Relaxed crystal structures

La4MgMo2O12 (P-1), relaxed in HSE06:
{"group": "P-1", "cell": {"a": 5.678, "b": 5.59, "c": 9.256, "alpha": 72.67, "beta": 107.83, "gamma": 120.12}, "sites": [["La", "2i", 0.1224, 0.8592, 0.3968], ["La", "2i", 0.281, 0.7082, 0.8662], ["Mg", "1a", 0, 0, 0], ["Mo", "2i", 0.4248, 0.5768, 0.2652], ["O", "2i", 0.2936, 0.3187, 0.1242], ["O", "2i", 0.7151, 0.8572, 0.1368], ["O", "2i", 0.1451, 0.7143, 0.1276], ["O", "2i", 0.542, 0.8613, 0.3697], ["O", "2i", 0.1085, 0.2856, 0.3675], ["O", "2i", 0.6998, 0.4346, 0.371]]}
